Relaxed point defects in YWN3 (C2/c)

Each is one defect in a periodic cell, named by the atoms that it adds and removes. Nearby atoms may have rearranged, and its site needn't be the most stable one. Unless it was free, the lattice is the bulk crystal's, which may come from another functional.

One N vacancy (N35W12Y12, charge +3), loosely relaxed in r2SCAN:
59
Lattice="0 -9.4884 0 -8.7436 0 -5.8023 7.7511 -4.7442 -5.8235" pbc="T T T"
N -0.126 -5.719 -10.718
Y -1.536 -7.556 -10.191
W 0.752 -10.569 -10.149
Y -1.74 -4.059 -10.147
N -3.238 -11.925 -9.597
N -3.009 -5.819 -9.587
N -0.279 -9.479 -9.091
N 1.723 -4.622 -8.467
N -3.801 -9.453 -8.408
N 4.518 -11.773 -7.878
N -1.232 -3.621 -7.924
N 4.257 -8.426 -7.837
N -0.979 -7.054 -7.826
W 5.177 -13.346 -7.347
Y -2.771 -11.43 -7.254
W -0.307 -8.624 -7.334
Y 2.833 -6.641 -7.285
W -5.89 -4.033 -7.3
Y 2.888 -10.302 -7.192
W -5.016 -8.595 -7.167
Y -2.682 -5.601 -7.238
W 0.49 -3.793 -7.226
N 1.114 -11.671 -6.781
N 1.395 -8.4 -6.69
N -4.35 -7.014 -6.667
N -4.167 -3.75 -6.696
N -1.541 -9.46 -6.115
N 3.961 -4.701 -6.1
N -7.034 -5.099 -6.006
N 0.576 -4.674 -5.56
N -4.903 -9.485 -5.509
N 6.088 -9.501 -5.538
N 3.129 -10.532 -4.893
N 3.392 -7.215 -4.943
N -2.385 -5.732 -4.934
N -2.118 -2.461 -4.936
W 4.005 -5.625 -4.456
W -1.444 -10.365 -4.45
Y 1.69 -8.643 -4.356
Y -3.657 -7.607 -4.393
W 4.863 -10.329 -4.274
W -0.651 -5.521 -4.337
Y -3.803 -3.852 -4.348
Y 1.687 -2.827 -4.318
W -6.133 -0.833 -4.266
N 0.003 -7.133 -3.874
N 0.276 -10.535 -3.787
N -5.321 -5.8 -3.758
N -5.499 -2.422 -3.766
N -2.618 -9.5 -3.18
N 2.771 -4.832 -3.188
N -0.552 -4.665 -2.662
N 1.983 -8.406 -1.996
N 2.126 -2.46 -1.898
Y 0.431 -6.684 -1.686
W -1.763 -3.85 -1.369
Y 0.565 -0.845 -1.445
N -1.127 -2.26 -0.861
N -0.848 -8.375 -0.818

One N vacancy (N35W12Y12, charge -3), loosely relaxed in r2SCAN:
59
Lattice="0 -9.4884 0 -8.7436 0 -5.8023 7.7511 -4.7442 -5.8235" pbc="T T T"
N -0.091 -5.689 -10.788
N -0.097 -11.713 -10.609
Y -1.422 -7.557 -10.299
Y -1.556 -13.343 -10.177
W 0.668 -10.173 -9.972
N -3.283 -11.972 -9.625
N -3.012 -5.794 -9.642
N -3.903 -9.559 -8.341
N 1.709 -4.805 -8.336
N -1.023 -7.25 -8.072
N 4.244 -8.451 -7.883
N 4.459 -11.783 -7.827
N -1.216 -3.805 -7.806
W -0.203 -8.836 -7.656
W 5.153 -13.369 -7.404
Y -2.602 -11.476 -7.275
Y 2.717 -10.287 -7.343
Y 2.825 -6.733 -7.26
Y -2.578 -5.734 -7.342
W -5.9 -3.864 -7.276
W -5.046 -8.627 -7.13
W 0.5 -3.944 -7.105
N 1.165 -11.847 -6.655
N 1.403 -8.432 -6.715
N -4.331 -7.039 -6.729
N -4.14 -3.742 -6.729
N -1.403 -9.674 -6.301
N 3.943 -4.746 -6.142
N -7.087 -4.5 -5.903
N 6.036 -9.431 -5.478
N -4.934 -9.406 -5.409
N 0.584 -4.781 -5.415
N 3.126 -10.503 -4.931
N 3.349 -7.187 -4.913
N -2.347 -5.814 -4.936
N -2.179 -2.479 -4.918
W -1.452 -10.352 -4.559
Y 1.661 -8.638 -4.435
W 3.996 -5.588 -4.439
Y -3.838 -3.937 -4.422
Y -3.835 -7.491 -4.339
Y 1.751 -2.792 -4.328
W 4.837 -10.351 -4.248
W -0.647 -5.633 -4.203
W -6.139 -0.832 -4.23
N -5.454 -2.431 -3.854
N 0.261 -10.545 -3.841
N 0.003 -7.222 -3.76
N -5.252 -5.785 -3.795
N -2.63 -9.425 -3.297
N 2.758 -4.791 -3.154
N -0.569 -4.787 -2.509
N 1.976 -8.402 -1.985
N 2.24 -2.249 -2.043
Y 0.555 -10.297 -1.508
W -1.805 -3.863 -1.356
Y 0.607 -6.607 -1.291
N -1.155 -2.237 -0.98
N -0.882 -8.404 -0.896

One N vacancy (N35W12Y12, charge -1, atomic moments summing to 1.4 μB), loosely relaxed in r2SCAN:
59
Lattice="0 -9.4884 0 -8.7436 0 -5.8023 7.7511 -4.7442 -5.8235" pbc="T T T"
N -0.117 -5.715 -10.775
N -0.063 -11.721 -10.581
Y -1.549 -7.487 -10.286
Y -1.57 -13.351 -10.172
W 0.712 -10.181 -10.067
N -3.272 -11.95 -9.615
N -3.015 -5.77 -9.618
N -3.851 -9.523 -8.363
N 1.699 -4.785 -8.371
N -1.039 -7.276 -8.041
N 4.244 -8.459 -7.867
N 4.484 -11.781 -7.834
N -1.23 -3.779 -7.814
W -0.232 -8.82 -7.578
W 5.168 -13.368 -7.397
Y -2.666 -11.487 -7.261
Y 2.789 -10.326 -7.287
Y 2.824 -6.714 -7.273
Y -2.61 -5.697 -7.296
W -5.868 -3.872 -7.308
W -5.033 -8.626 -7.141
W 0.493 -3.919 -7.136
N 1.152 -11.815 -6.682
N 1.395 -8.45 -6.732
N -4.345 -7.039 -6.703
N -4.119 -3.762 -6.718
N -1.432 -9.66 -6.271
N 3.948 -4.738 -6.142
N -7.068 -4.571 -5.968
N 6.046 -9.436 -5.487
N 0.579 -4.778 -5.46
N -4.938 -9.446 -5.442
N 3.122 -10.509 -4.924
N 3.362 -7.19 -4.925
N -2.354 -5.819 -4.925
N -2.158 -2.481 -4.903
W -1.447 -10.364 -4.53
W 3.997 -5.588 -4.452
Y 1.668 -8.628 -4.4
Y -3.827 -3.931 -4.393
W 4.839 -10.34 -4.254
Y -3.835 -7.523 -4.338
Y 1.724 -2.798 -4.342
W -0.644 -5.625 -4.224
W -6.153 -0.853 -4.246
N 0.265 -10.546 -3.822
N 0.007 -7.21 -3.761
N -5.266 -5.774 -3.776
N -5.486 -2.455 -3.837
N -2.631 -9.436 -3.28
N 2.765 -4.779 -3.179
N -0.557 -4.76 -2.543
N 1.988 -8.406 -1.995
N 2.273 -2.255 -2.017
Y 0.565 -0.813 -1.493
W -1.793 -3.868 -1.365
Y 0.593 -6.616 -1.347
N -1.152 -2.245 -0.968
N -0.868 -8.404 -0.89

One N vacancy (N35W12Y12, charge -2, atomic moments summing to 0.7 μB), loosely relaxed in r2SCAN:
59
Lattice="0 -9.4884 0 -8.7436 0 -5.8023 7.7511 -4.7442 -5.8235" pbc="T T T"
N -0.095 -5.689 -10.783
N -0.108 -11.703 -10.598
Y -1.43 -7.529 -10.294
Y -1.571 -13.351 -10.179
W 0.687 -10.185 -10.007
N -3.28 -11.956 -9.622
N -3.016 -5.784 -9.641
N -3.863 -9.541 -8.349
N 1.709 -4.797 -8.347
N -1.059 -7.26 -8.045
N 4.245 -8.462 -7.869
N 4.469 -11.785 -7.836
N -1.224 -3.792 -7.809
W -0.221 -8.827 -7.625
W 5.163 -13.37 -7.403
Y -2.65 -11.495 -7.265
Y 2.759 -10.327 -7.306
Y 2.838 -6.72 -7.273
Y -2.596 -5.72 -7.329
W -5.893 -3.865 -7.281
W -5.035 -8.624 -7.138
W 0.496 -3.94 -7.114
N 1.398 -8.44 -6.752
N 1.166 -11.846 -6.657
N -4.342 -7.036 -6.715
N -4.139 -3.745 -6.71
N -1.413 -9.682 -6.3
N 3.948 -4.74 -6.141
N -7.09 -4.515 -5.928
N 6.044 -9.425 -5.47
N -4.929 -9.418 -5.426
N 0.58 -4.786 -5.429
N 3.122 -10.497 -4.929
N 3.349 -7.187 -4.927
N -2.356 -5.813 -4.929
N -2.166 -2.483 -4.906
W -1.446 -10.362 -4.551
Y 1.66 -8.626 -4.422
W 3.994 -5.589 -4.444
Y -3.832 -3.936 -4.403
W 4.836 -10.338 -4.251
Y -3.832 -7.506 -4.339
Y 1.744 -2.799 -4.332
W -0.651 -5.635 -4.211
W -6.138 -0.833 -4.236
N 0.264 -10.544 -3.838
N -0.007 -7.228 -3.765
N -5.266 -5.778 -3.781
N -5.461 -2.433 -3.847
N -2.623 -9.428 -3.295
N 2.76 -4.792 -3.157
N -0.57 -4.787 -2.519
N 1.987 -8.402 -1.994
N 2.252 -2.251 -2.043
Y 0.566 -10.298 -1.506
W -1.796 -3.863 -1.353
Y 0.604 -6.605 -1.316
N -1.151 -2.238 -0.98
N -0.875 -8.403 -0.899

One Y vacancy (N36W12Y11, charge -3), loosely relaxed in r2SCAN:
59
Lattice="0 -9.4884 0 -8.7436 0 -5.8023 7.7511 -4.7442 -5.8235" pbc="T T T"
N -0.01 -5.615 -10.8
N 0.034 -11.879 -10.715
W 0.753 -10.312 -10.255
Y -1.555 -3.987 -10.173
N -3.143 -11.875 -9.633
N -3.1 -5.614 -9.542
N -0.337 -9.541 -8.92
N -3.854 -9.518 -8.359
N 1.724 -4.765 -8.373
N 4.197 -8.521 -7.905
N 4.481 -11.832 -7.842
N -1.227 -3.714 -7.834
N -0.785 -6.887 -7.515
W 5.15 -13.421 -7.387
W -5.842 -3.882 -7.378
Y -2.646 -11.415 -7.299
Y 2.816 -10.361 -7.27
W -0.295 -8.576 -7.315
Y 2.817 -6.766 -7.269
Y -2.641 -5.641 -7.317
W 0.486 -3.935 -7.153
W -5.02 -8.628 -7.139
N 1.151 -11.833 -6.702
N -4.345 -7.029 -6.705
N -4.105 -3.687 -6.741
N 1.441 -8.519 -6.64
N -7.015 -4.77 -6.161
N 3.909 -4.773 -6.174
N -1.548 -9.482 -6.116
N 5.98 -9.541 -5.621
N -4.862 -9.471 -5.457
N 0.581 -4.749 -5.453
N 3.134 -10.575 -4.915
N 3.396 -7.247 -4.897
N -2.382 -5.786 -4.909
N -2.13 -2.476 -4.939
W -1.466 -10.37 -4.464
W 3.994 -5.597 -4.469
Y -3.788 -7.547 -4.361
Y -3.849 -3.921 -4.398
Y 1.672 -2.804 -4.358
W 4.88 -10.31 -4.289
Y 1.732 -8.666 -4.318
W -0.652 -5.626 -4.256
W -6.111 -0.852 -4.248
N 0.262 -10.528 -3.81
N 0.013 -7.219 -3.778
N -5.253 -5.83 -3.798
N -5.513 -2.501 -3.819
N -2.692 -9.49 -3.263
N 2.753 -4.723 -3.26
N -0.569 -4.732 -2.608
N 1.986 -8.438 -1.979
N 2.222 -2.287 -2.016
Y 0.521 -6.671 -1.416
W -1.818 -3.832 -1.402
Y 0.523 -0.899 -1.401
N -1.333 -2.143 -1.193
N -0.888 -8.456 -0.887

One Y vacancy (N36W12Y11, charge -2, atomic moments summing to 0.7 μB), loosely relaxed in r2SCAN:
59
Lattice="0 -9.4884 0 -8.7436 0 -5.8023 7.7511 -4.7442 -5.8235" pbc="T T T"
N -0.016 -5.628 -10.804
N 0.041 -11.884 -10.718
W 0.751 -10.314 -10.261
Y -1.553 -3.984 -10.174
N -3.147 -11.879 -9.633
N -3.094 -5.621 -9.547
N -0.358 -9.54 -8.925
N -3.846 -9.516 -8.36
N 1.719 -4.763 -8.382
N 4.212 -8.512 -7.897
N 4.484 -11.821 -7.842
N -1.228 -3.712 -7.833
N -0.808 -6.893 -7.537
W 5.148 -13.412 -7.38
W -5.841 -3.885 -7.377
Y -2.642 -11.418 -7.289
Y 2.812 -10.368 -7.272
W -0.309 -8.583 -7.319
Y 2.814 -6.749 -7.267
Y -2.657 -5.623 -7.306
W 0.485 -3.93 -7.157
W -5.02 -8.629 -7.14
N 1.154 -11.831 -6.697
N -4.349 -7.032 -6.705
N -4.105 -3.688 -6.736
N 1.426 -8.511 -6.649
N -7.02 -4.766 -6.159
N 3.908 -4.768 -6.166
N -1.55 -9.483 -6.112
N 5.999 -9.529 -5.611
N -4.865 -9.475 -5.458
N 0.581 -4.756 -5.462
N 3.141 -10.568 -4.913
N 3.405 -7.251 -4.905
N -2.383 -5.787 -4.912
N -2.127 -2.477 -4.93
W -1.469 -10.369 -4.458
W 3.993 -5.599 -4.466
Y -3.789 -7.553 -4.359
Y -3.839 -3.925 -4.399
Y 1.674 -2.813 -4.359
W 4.879 -10.31 -4.279
Y 1.72 -8.665 -4.323
W -0.653 -5.627 -4.261
W -6.114 -0.856 -4.252
N 0.261 -10.53 -3.806
N 0.008 -7.221 -3.786
N -5.259 -5.821 -3.799
N -5.515 -2.501 -3.81
N 2.752 -4.734 -3.254
N -2.695 -9.498 -3.247
N -0.57 -4.739 -2.607
N 1.99 -8.438 -1.988
N 2.23 -2.289 -2.02
Y 0.529 -6.674 -1.424
W -1.807 -3.844 -1.399
Y 0.547 -0.875 -1.416
N -1.308 -2.148 -1.179
N -0.887 -8.453 -0.888

One W vacancy (N36W11Y12, charge -6), loosely relaxed in r2SCAN:
59
Lattice="0 -9.4884 0 -8.7436 0 -5.8023 7.7511 -4.7442 -5.8235" pbc="T T T"
N -0.166 -6.027 -10.725
Y -1.548 -7.689 -10.095
Y -1.462 -4.031 -10.116
N -3.166 -11.98 -9.684
N -3.011 -5.833 -9.61
N -0.605 -9.461 -8.894
N -3.718 -9.486 -8.482
N 1.639 -4.734 -8.287
N 4.22 -8.375 -7.84
N -1.081 -6.949 -7.835
N -1.298 -3.699 -7.784
N 4.527 -11.697 -7.611
Y 2.705 -10.271 -7.42
W -0.431 -8.576 -7.359
Y 2.741 -6.651 -7.351
W -5.865 -3.865 -7.435
W 5.254 -13.284 -7.346
Y -2.682 -11.394 -7.252
W -4.956 -8.703 -7.238
Y -2.76 -5.567 -7.243
W 0.442 -3.857 -7.129
N 1.37 -8.41 -6.743
N -4.456 -7.044 -6.714
N -4.109 -3.674 -6.734
N 1.096 -11.75 -6.645
Y -7.533 -6.885 -6.496
N -6.963 -4.734 -6.311
N 4.026 -4.784 -6.227
N -1.644 -9.484 -6.129
N -4.863 -9.683 -5.681
N 6.038 -9.487 -5.534
N 0.553 -4.718 -5.454
N -2.392 -5.773 -4.975
N 3.116 -10.537 -4.904
N 3.33 -7.194 -4.933
N -2.221 -2.401 -4.863
N -7.09 -8.178 -4.798
W 4.041 -5.6 -4.532
W -1.536 -10.294 -4.448
Y 1.644 -8.626 -4.424
Y -4.052 -3.896 -4.384
W 4.868 -10.393 -4.332
Y -3.993 -7.381 -4.345
W -0.689 -5.624 -4.27
Y 1.627 -2.755 -4.348
W -6.274 -0.601 -4.324
N -0.073 -7.258 -3.947
N 0.203 -10.489 -3.792
N -5.408 -2.141 -3.796
N -5.028 -5.705 -3.702
N 2.86 -4.656 -3.385
N -2.672 -9.342 -3.23
N -0.663 -4.653 -2.665
N 2.067 -8.547 -2.099
N 2.17 -2.249 -2.092
W -1.81 -3.85 -1.395
Y 0.577 -0.85 -1.423
N -1.148 -2.25 -0.946
N -0.773 -8.355 -0.802

One W vacancy (N36W11Y12, charge -5, atomic moments summing to 0.7 μB), loosely relaxed in r2SCAN:
59
Lattice="0 -9.4884 0 -8.7436 0 -5.8023 7.7511 -4.7442 -5.8235" pbc="T T T"
N -0.155 -5.936 -10.764
Y -1.509 -7.668 -10.12
Y -1.471 -3.996 -10.11
N -3.173 -11.965 -9.674
N -2.999 -5.823 -9.623
N -0.609 -9.46 -8.889
N -3.764 -9.49 -8.462
N 1.669 -4.76 -8.286
N 4.207 -8.436 -7.883
N -1.056 -6.941 -7.85
N -1.29 -3.707 -7.787
N 4.535 -11.677 -7.669
Y 2.689 -10.302 -7.376
W -0.43 -8.573 -7.356
W -5.856 -3.838 -7.431
W 5.256 -13.261 -7.338
Y -2.669 -11.388 -7.259
Y 2.768 -6.683 -7.335
Y -2.746 -5.573 -7.256
W -4.981 -8.702 -7.209
W 0.447 -3.881 -7.134
N 1.377 -8.431 -6.743
N -4.452 -7.045 -6.732
N -4.094 -3.665 -6.741
N 1.095 -11.776 -6.646
Y -7.532 -6.825 -6.489
N -6.942 -4.677 -6.27
N 4.023 -4.743 -6.206
N -1.653 -9.474 -6.123
N -4.823 -9.623 -5.599
N 6.035 -9.477 -5.522
N 0.531 -4.732 -5.458
N 3.331 -7.179 -4.957
N -2.428 -5.771 -4.958
N 3.116 -10.536 -4.928
N -2.247 -2.399 -4.86
N -7.06 -8.08 -4.751
W -1.537 -10.301 -4.451
W 4.044 -5.588 -4.527
Y 1.651 -8.616 -4.414
Y -3.939 -7.489 -4.38
Y -4.061 -3.914 -4.428
Y 1.639 -2.767 -4.354
W 4.859 -10.38 -4.323
W -0.708 -5.635 -4.266
W -6.241 -0.632 -4.301
N -0.096 -7.273 -3.976
N 0.205 -10.504 -3.813
N -5.449 -2.199 -3.813
N -5.093 -5.801 -3.731
N 2.857 -4.666 -3.363
N -2.652 -9.356 -3.203
N -0.653 -4.686 -2.647
N 2.042 -8.533 -2.068
N 2.191 -2.218 -2.093
Y 0.542 -0.853 -1.46
W -1.821 -3.876 -1.401
N -1.172 -2.267 -0.961
N -0.772 -8.33 -0.796

One interstitial N atom (N37W12Y12, charge +1), loosely relaxed in r2SCAN:
61
Lattice="0 -9.4884 0 -8.7436 0 -5.8023 7.7511 -4.7442 -5.8235" pbc="T T T"
N 0.107 -11.957 -10.714
N -0.151 -5.847 -10.723
W 0.753 -10.362 -10.245
Y -1.582 -13.4 -10.135
Y -1.573 -7.57 -9.958
N -3.274 -11.973 -9.546
N -3.018 -5.781 -9.529
N -0.435 -9.517 -8.957
N -3.769 -9.444 -8.416
N 1.66 -4.723 -8.407
N 4.52 -11.724 -7.786
N 4.17 -8.55 -7.804
N -1.017 -7.061 -7.763
N -1.275 -3.718 -7.798
W 5.153 -13.339 -7.346
W -0.358 -8.661 -7.285
W -5.872 -3.89 -7.336
Y -2.695 -11.425 -7.223
Y 2.726 -10.398 -7.246
W -4.984 -8.615 -7.158
Y 2.712 -6.651 -7.222
Y -2.698 -5.572 -7.219
W 0.445 -3.896 -7.145
N 1.369 -8.457 -6.662
N -4.153 -3.694 -6.668
N 1.06 -11.783 -6.649
N -4.351 -7.036 -6.645
N 6.284 -7.032 -6.36
N -1.612 -9.506 -6.091
N -7.089 -4.734 -6.088
N 3.945 -4.73 -6.117
N 6.116 -9.61 -5.499
N -4.971 -9.529 -5.507
N 0.568 -4.801 -5.5
N 3.126 -10.548 -4.913
N 3.404 -7.193 -4.937
N -2.4 -5.802 -4.89
N -2.108 -2.47 -4.842
W -1.457 -10.345 -4.409
Y 1.725 -8.629 -4.352
W 4.021 -5.595 -4.435
Y -3.843 -3.911 -4.364
W 4.852 -10.381 -4.254
Y -3.828 -7.559 -4.334
W -0.665 -5.649 -4.257
Y 1.654 -2.791 -4.336
W -6.171 -0.878 -4.239
N 0.293 -10.452 -3.811
N -0.015 -7.24 -3.801
N -5.276 -5.805 -3.77
N -5.497 -2.448 -3.727
N -2.69 -9.473 -3.185
N 2.779 -4.765 -3.202
N -0.612 -4.84 -2.552
N 2.041 -8.39 -2.021
N 2.207 -2.298 -1.999
N -1.058 -2.265 -1.724
Y 0.714 -10.177 -1.446
Y 0.528 -6.66 -1.421
W -1.917 -4.06 -1.372
N -0.869 -8.47 -0.864

One interstitial N atom (N37W12Y12, charge +3), loosely relaxed in r2SCAN:
61
Lattice="0 -9.4884 0 -8.7436 0 -5.8023 7.7511 -4.7442 -5.8235" pbc="T T T"
N 0.148 -11.834 -10.814
N -0.141 -5.742 -10.724
W 0.796 -10.267 -10.267
Y -1.504 -13.332 -10.208
Y -1.599 -7.497 -10.132
N -3.242 -11.981 -9.644
N -3.02 -5.723 -9.511
N -0.448 -9.521 -8.974
N -3.842 -9.601 -8.362
N 1.784 -4.738 -8.386
N -1.131 -3.657 -7.899
N 4.48 -11.769 -7.843
N 4.233 -8.448 -7.82
N -0.974 -6.991 -7.838
N -6.275 -1.837 -7.548
W 5.13 -13.349 -7.312
Y -2.432 -11.356 -7.317
Y 2.809 -10.294 -7.266
W -5.408 -9.624 -7.288
W -0.327 -8.581 -7.336
Y -2.429 -5.389 -7.284
W -5.754 -3.643 -7.272
Y 2.864 -6.644 -7.211
W 0.567 -3.874 -7.179
N -4.714 -7.452 -7.026
N 1.166 -11.762 -6.678
N 1.397 -8.409 -6.695
N -4.665 -6.378 -6.713
N -4.039 -3.615 -6.717
N 6.496 -7.007 -6.611
N -1.538 -9.411 -6.075
N 3.919 -4.677 -6.067
N -6.949 -4.576 -6.11
N -4.939 -9.463 -5.464
N 6.093 -9.542 -5.519
N 0.528 -4.759 -5.522
N -2.404 -5.824 -4.959
N -2.091 -2.44 -4.97
N 3.112 -10.52 -4.906
N 3.292 -7.057 -4.784
W -1.487 -10.336 -4.434
Y 1.648 -8.592 -4.384
W 4.005 -5.475 -4.372
Y 1.612 -2.752 -4.429
W 4.856 -10.391 -4.301
W -0.68 -5.588 -4.259
Y -3.784 -3.871 -4.326
Y -3.773 -7.581 -4.2
W -6.161 -0.869 -4.223
N 0.233 -10.526 -3.763
N -5.239 -5.793 -3.802
N -5.523 -2.479 -3.804
N -0.007 -7.156 -3.742
N -2.68 -9.533 -3.127
N 2.833 -4.468 -3.137
N -0.583 -4.661 -2.615
N 1.954 -8.545 -1.986
Y 0.496 -6.604 -1.444
Y 0.29 -0.836 -1.447
W -1.805 -3.874 -1.333
N -0.885 -8.392 -0.878

One interstitial N atom (N37W12Y12, charge -1), loosely relaxed in r2SCAN:
61
Lattice="0 -9.4884 0 -8.7436 0 -5.8023 7.7511 -4.7442 -5.8235" pbc="T T T"
N 0.055 -11.919 -10.679
N -0.071 -5.724 -10.707
W 0.8 -10.318 -10.335
Y -1.399 -7.58 -10.197
Y -1.556 -13.4 -10.146
N -3.216 -11.911 -9.601
N -2.989 -5.787 -9.615
N -0.391 -9.527 -8.969
N -3.812 -9.471 -8.379
N 1.697 -4.668 -8.356
N 4.498 -11.771 -7.83
N 4.22 -8.446 -7.791
N -0.997 -7.021 -7.827
N -1.258 -3.692 -7.798
W 5.101 -13.393 -7.35
Y 2.792 -10.323 -7.283
W -0.35 -8.621 -7.341
Y -2.699 -5.575 -7.286
Y -2.669 -11.399 -7.249
Y 2.789 -6.659 -7.197
W -5.849 -3.727 -7.246
W -5.032 -8.62 -7.147
W 0.467 -3.847 -7.129
N 1.114 -11.739 -6.664
N 1.373 -8.437 -6.673
N -4.352 -7.036 -6.708
N -4.109 -3.645 -6.642
N -7.146 -5.086 -6.437
N -1.584 -9.466 -6.097
N 3.872 -4.701 -6.098
N -7.209 -3.816 -5.682
N 6.11 -9.468 -5.472
N -4.9 -9.449 -5.455
N 0.588 -4.732 -5.465
N 3.155 -10.498 -4.956
N 3.32 -7.161 -4.87
N -2.381 -5.752 -4.942
N -2.112 -2.451 -4.905
W -1.472 -10.343 -4.43
Y -3.762 -7.532 -4.371
W 4.011 -5.565 -4.406
W 4.868 -10.32 -4.257
Y 1.69 -8.638 -4.344
W -0.663 -5.591 -4.266
Y -3.798 -3.854 -4.316
Y 1.778 -2.788 -4.348
W -6.111 -0.794 -4.202
N 0.252 -10.535 -3.78
N -0.044 -7.211 -3.812
N -5.24 -5.775 -3.845
N -5.431 -2.365 -3.704
N -2.717 -9.511 -3.2
N 2.893 -4.654 -3.165
N -0.634 -4.737 -2.599
N 2.356 -2.142 -2.104
N 1.976 -8.442 -1.994
Y 0.412 -6.795 -1.478
Y 0.586 -0.887 -1.431
W -1.797 -3.864 -1.327
N -0.933 -8.541 -0.856
N -1.159 -2.256 -0.915

One interstitial N atom (N37W12Y12, charge -3), loosely relaxed in r2SCAN:
61
Lattice="0 -9.4884 0 -8.7436 0 -5.8023 7.7511 -4.7442 -5.8235" pbc="T T T"
N -0.217 -11.706 -10.722
N -0.024 -5.619 -10.687
Y -1.567 -13.391 -10.189
Y -1.248 -7.581 -10.2
N -3.25 -11.96 -9.642
N -2.97 -5.776 -9.609
N -0.261 -9.436 -8.996
N -3.808 -9.6 -8.344
N 1.726 -4.63 -8.307
N 4.521 -11.758 -7.823
N 4.25 -8.461 -7.787
N -0.971 -6.995 -7.823
N -1.252 -3.69 -7.816
W 5.127 -13.395 -7.375
Y 2.76 -10.331 -7.356
W -0.315 -8.612 -7.368
Y -2.693 -5.561 -7.313
Y -2.69 -11.457 -7.24
Y 2.831 -6.677 -7.168
W -4.976 -8.693 -7.133
W -5.952 -3.809 -7.118
W 0.461 -3.831 -7.11
N 1.092 -11.719 -6.669
N 1.412 -8.437 -6.669
N -4.166 -7.163 -6.746
N -6.486 -5.674 -6.658
N -4.146 -3.648 -6.616
N -1.563 -9.521 -6.152
N 3.916 -4.718 -6.128
N -7.12 -3.623 -5.54
N -4.866 -9.442 -5.406
N 6.101 -9.439 -5.42
N 0.58 -4.693 -5.43
N 3.158 -10.504 -4.987
N 3.322 -7.159 -4.862
N -2.354 -5.723 -4.928
N -2.118 -2.473 -4.894
W -6.883 -5.513 -4.778
W -1.467 -10.35 -4.465
Y 1.717 -8.659 -4.364
Y -3.725 -7.503 -4.383
W 4.028 -5.553 -4.403
W 4.861 -10.353 -4.264
Y -3.843 -3.863 -4.339
Y 1.821 -2.806 -4.318
W -0.645 -5.584 -4.238
W -6.076 -0.754 -4.151
N -0.017 -7.216 -3.863
N -5.224 -5.81 -3.879
N 0.247 -10.526 -3.805
N -5.382 -2.314 -3.638
N -2.697 -9.487 -3.238
N 2.929 -4.625 -3.22
N -0.578 -4.796 -2.524
N 2.247 -2.254 -2.156
N 2.041 -8.517 -2.014
Y 0.514 -6.82 -1.486
Y 0.631 -0.927 -1.443
W -1.775 -3.888 -1.297
N -0.904 -8.585 -0.901
N -1.114 -2.284 -0.912

One interstitial N atom (N37W12Y12, charge +2, atomic moments summing to 0.8 μB), loosely relaxed in r2SCAN:
61
Lattice="0 -9.4884 0 -8.7436 0 -5.8023 7.7511 -4.7442 -5.8235" pbc="T T T"
N 0.124 -11.956 -10.761
N -0.132 -5.826 -10.723
W 0.747 -10.367 -10.244
Y -1.548 -13.406 -10.126
Y -1.574 -7.574 -10.04
N -3.249 -11.964 -9.629
N -3.02 -5.788 -9.547
N -0.449 -9.545 -8.953
N -3.763 -9.514 -8.38
N 1.688 -4.705 -8.403
N 4.153 -8.592 -7.817
N -1.026 -7.044 -7.805
N -1.27 -3.741 -7.798
N 4.771 -11.342 -7.506
W 5.233 -13.166 -7.277
Y 2.575 -10.368 -7.251
W -0.377 -8.631 -7.305
W -5.846 -3.878 -7.336
Y -2.652 -11.419 -7.214
W -4.983 -8.672 -7.16
Y 2.783 -6.673 -7.247
Y -2.708 -5.584 -7.236
W 0.446 -3.922 -7.139
N 1.359 -8.441 -6.685
N -4.374 -7.065 -6.667
N -4.121 -3.696 -6.694
N 1.01 -11.803 -6.608
N 6.489 -6.711 -6.432
N -1.594 -9.453 -6.061
N -7.041 -4.724 -6.073
N 4.042 -4.616 -6.114
N -4.939 -9.536 -5.493
N 6.019 -9.423 -5.482
N 0.577 -4.831 -5.495
N 3.382 -7.131 -4.966
N 3.092 -10.538 -4.9
N -2.405 -5.803 -4.876
N -2.227 -2.353 -4.813
W -1.51 -10.266 -4.368
Y 1.728 -8.644 -4.376
Y -3.887 -7.535 -4.416
W 4.031 -5.553 -4.444
Y -3.872 -3.881 -4.376
W -0.65 -5.704 -4.28
Y 1.63 -2.801 -4.319
W 4.824 -10.368 -4.248
W -6.163 -0.869 -4.232
N 0.221 -10.503 -3.751
N -0.01 -7.3 -3.834
N -5.285 -5.832 -3.747
N -5.514 -2.451 -3.726
N 2.775 -4.789 -3.184
N -2.672 -9.238 -3.131
N -0.566 -4.933 -2.55
N 2.053 -8.486 -2.052
N 2.237 -2.29 -2.013
N -1.396 -2.632 -1.584
Y 0.677 -10.26 -1.465
Y 0.761 -6.693 -1.483
W -2.141 -4.811 -1.486
N -0.809 -8.442 -0.884
